Relaxed structures from a DFT study of one Co atom on free-standing pristine monolayer 1H-NbS2

They can include metastable forms and reference structures, such as a clean host or a free molecule. Learned potentials proposed many of the starting structures, and made any amorphous part.

A slab (1 Co, 16 Nb and 32 S atoms, net moment 1 μB), relaxed in rev-vdW-DF2:
49
Lattice="13.3287 0 0 -6.6643 11.543 0 0 0 17" pbc="T T F"
S 4.981 0.954 6.818
S 8.34 0.953 6.821
S 0 3.834 6.83
S 3.314 3.843 6.821
S 6.661 3.849 6.755
S 10.009 3.844 6.822
S -1.672 6.736 6.843
S 1.67 6.732 6.839
S 4.993 6.75 6.821
S 8.33 6.752 6.818
S -3.349 9.628 6.833
S -0.005 9.623 6.843
S 3.345 9.627 6.83
S 1.636 0.949 6.923
S 11.688 0.948 6.918
S 6.661 9.652 6.924
Nb 6.662 1.959 8.346
Nb 5.024 4.794 8.348
Nb 8.297 4.793 8.346
Nb 3.346 1.931 8.396
Nb 9.987 1.928 8.396
Nb -1.644 4.79 8.398
Nb 1.647 4.794 8.4
Nb -3.344 7.718 8.399
Nb 0.007 7.692 8.4
Nb 3.337 7.72 8.4
Nb 6.665 7.678 8.396
Nb -1.691 10.581 8.399
Nb 1.694 10.573 8.398
Nb -0.004 1.99 8.472
Nb -4.942 10.551 8.473
Nb 4.94 10.554 8.471
S 5.038 0.975 9.936
S 8.284 0.973 9.931
S 6.662 3.849 9.939
S 3.36 3.88 9.935
S 9.964 3.882 9.931
S 4.983 6.691 9.935
S 8.34 6.691 9.935
S -0.002 3.886 10.012
S -1.674 6.733 9.952
S 1.673 6.73 9.957
S -3.302 9.602 10.011
S -0.003 9.627 9.952
S 3.299 9.603 10.011
S 1.82 1.057 10.109
S 11.505 1.056 10.109
S 6.661 9.435 10.108
Co 6.662 11.54 10.245

A slab (1 Co, 16 Nb and 32 S atoms), relaxed in rev-vdW-DF2:
49
Lattice="13.3287 0 0 -6.6643 11.543 0 0 0 17" pbc="T T F"
S 1.667 0.963 6.399
S 4.99 0.975 6.44
S 8.326 0.964 6.395
S 11.654 0.998 6.427
S 3.338 3.845 6.42
S 6.649 3.849 6.438
S 9.997 3.847 6.412
S -0.005 3.853 6.429
S -1.666 6.733 6.409
S 1.659 6.735 6.431
S 4.998 6.732 6.399
S 8.325 6.735 6.433
S -3.337 9.624 6.431
S 0.002 9.62 6.412
S 3.296 9.609 6.425
S 6.688 9.606 6.412
Nb 5.004 10.576 7.894
Nb 0.047 1.914 7.982
Nb 3.307 1.93 7.992
Nb 6.695 1.909 7.993
Nb 9.944 1.927 7.984
Nb -1.679 4.815 7.984
Nb 1.686 4.796 7.985
Nb 4.983 4.828 7.992
Nb 8.341 4.787 7.984
Nb -3.309 7.685 7.984
Nb -0.014 7.704 7.984
Nb 3.365 7.663 7.982
Nb 6.632 7.676 7.983
Nb -4.996 10.618 7.984
Nb -1.643 10.581 7.985
Nb 1.639 10.623 7.985
S 4.991 0.974 9.542
S 11.658 0.971 9.544
S 6.65 3.849 9.544
S -0.001 3.85 9.54
S 1.663 6.733 9.538
S 8.321 6.731 9.536
S -3.335 9.629 9.538
S 3.321 9.619 9.547
S 1.666 0.963 9.577
S 8.329 0.962 9.583
S 3.336 3.846 9.563
S 9.992 3.845 9.558
S -1.666 6.733 9.564
S 4.997 6.732 9.577
S 0.001 9.625 9.558
S 6.672 9.615 9.56
Co 4.994 10.584 10.605

A slab (1 Co, 16 Nb and 32 S atoms), relaxed in rev-vdW-DF2:
49
Lattice="13.3287 0 0 -6.6643 11.543 0 0 0 17" pbc="T T F"
S 1.657 1.038 6.427
S 4.999 1.002 6.399
S 8.323 1.014 6.441
S 11.657 1.004 6.394
S 0 3.886 6.416
S 3.327 3.892 6.431
S 6.67 3.884 6.424
S 9.981 3.887 6.439
S -1.671 6.774 6.433
S 1.665 6.772 6.408
S 4.991 6.775 6.43
S 8.33 6.771 6.399
S -3.308 9.644 6.415
S 6.628 9.648 6.426
S -0.005 9.662 6.432
S 3.334 9.659 6.416
Nb -4.993 10.617 7.894
Nb 10.028 1.948 7.995
Nb -0.053 1.964 7.985
Nb 3.379 1.952 7.983
Nb 6.64 1.965 7.994
Nb -1.657 4.828 7.986
Nb 5.016 4.838 7.987
Nb 1.655 4.858 7.986
Nb 8.317 4.869 7.994
Nb -3.363 7.712 7.984
Nb 0.023 7.722 7.985
Nb 3.317 7.739 7.985
Nb 6.697 7.699 7.982
Nb 1.686 10.621 7.986
Nb -1.662 10.659 7.984
Nb 4.973 10.665 7.985
S 1.661 1.01 9.546
S 8.324 1.013 9.544
S 3.331 3.889 9.541
S 9.983 3.887 9.546
S -1.675 6.77 9.538
S 4.996 6.773 9.54
S -0.003 9.667 9.539
S 6.654 9.658 9.546
S 4.998 1.002 9.579
S 11.661 1.002 9.586
S -0.004 3.884 9.557
S 6.668 3.885 9.561
S 1.666 6.772 9.567
S 8.329 6.772 9.579
S -3.326 9.654 9.558
S 3.333 9.664 9.556
Co -5.002 10.622 10.606

A slab (1 Co, 16 Nb and 32 S atoms, net moment 2 μB), relaxed in rev-vdW-DF2:
49
Lattice="13.3287 0 0 -6.6643 11.543 0 0 0 17" pbc="T T F"
S -0.005 4.153 6.758
S 1.635 0.967 6.904
S 11.686 0.968 6.906
S 3.336 3.876 6.944
S 9.993 3.874 6.939
S 4.989 0.93 6.988
S 8.337 0.928 6.983
S 6.663 3.835 7.007
S -1.661 6.804 6.963
S 1.656 6.805 6.97
S -3.264 9.545 6.988
S 3.256 9.547 6.987
S -0.003 9.624 6.971
S 5.012 6.75 7.058
S 8.312 6.748 7.056
S 6.663 9.709 7.089
Co -0.002 0.226 8.279
Nb -0.002 2.506 8.385
Nb 3.314 1.953 8.472
Nb 10 1.954 8.47
Nb -1.739 4.903 8.514
Nb 1.73 4.9 8.514
Nb 6.669 1.902 8.553
Nb 4.995 4.786 8.567
Nb 8.338 4.788 8.565
Nb -3.281 7.624 8.607
Nb 3.285 7.632 8.608
Nb -0.005 7.716 8.577
Nb -4.777 10.342 8.632
Nb 4.773 10.344 8.627
Nb -1.594 10.551 8.584
Nb 1.59 10.553 8.583
Nb 6.663 7.669 8.664
S 1.506 0.903 9.901
S 11.816 0.902 9.9
S 4.928 0.961 10.087
S 8.399 0.959 10.09
S 3.286 3.813 10.091
S 6.665 3.816 10.117
S 10.041 3.811 10.094
S -0.006 4.022 10.16
S -1.632 6.728 10.17
S 1.628 6.729 10.164
S 4.974 6.668 10.166
S 8.351 6.664 10.167
S -3.233 9.532 10.242
S 3.228 9.537 10.239
S 6.663 9.512 10.203
S -0.003 9.617 10.191

A slab (16 Nb and 32 S atoms), relaxed in rev-vdW-DF2:
48
Lattice="13.3287 0 0 -6.6643 11.543 0 0 0 17" pbc="T T F"
S 1.656 0.963 6.943
S 4.996 0.962 6.932
S 8.323 0.964 6.944
S 11.667 0.96 6.933
S -0.001 3.846 6.917
S 6.661 3.849 6.914
S 3.325 3.852 6.941
S 9.992 3.853 6.944
S -1.675 6.736 6.946
S 1.67 6.732 6.933
S 4.99 6.736 6.941
S 8.33 6.735 6.932
S -3.338 9.622 6.919
S -0.007 9.626 6.946
S 3.333 9.621 6.917
S 6.659 9.627 6.944
Nb -0.006 1.942 8.504
Nb 3.336 1.917 8.499
Nb 6.656 1.939 8.495
Nb 10.016 1.912 8.499
Nb -1.635 4.793 8.5
Nb 1.646 4.805 8.5
Nb 5.018 4.797 8.495
Nb 8.311 4.807 8.495
Nb -3.341 7.717 8.5
Nb 0.016 7.687 8.501
Nb 3.326 7.715 8.5
Nb 6.671 7.694 8.499
Nb -4.979 10.572 8.504
Nb -1.689 10.579 8.5
Nb 1.696 10.564 8.5
Nb 4.981 10.58 8.503
S 1.657 0.964 10.062
S 4.998 0.964 10.065
S 8.321 0.966 10.052
S 11.665 0.963 10.072
S -0.001 3.849 10.086
S 6.661 3.849 10.076
S 3.328 3.853 10.056
S 9.989 3.854 10.052
S -1.676 6.735 10.054
S 1.67 6.732 10.068
S 4.991 6.733 10.056
S 8.33 6.731 10.064
S -3.336 9.621 10.084
S -0.006 9.627 10.054
S 3.331 9.62 10.085
S 6.66 9.623 10.061
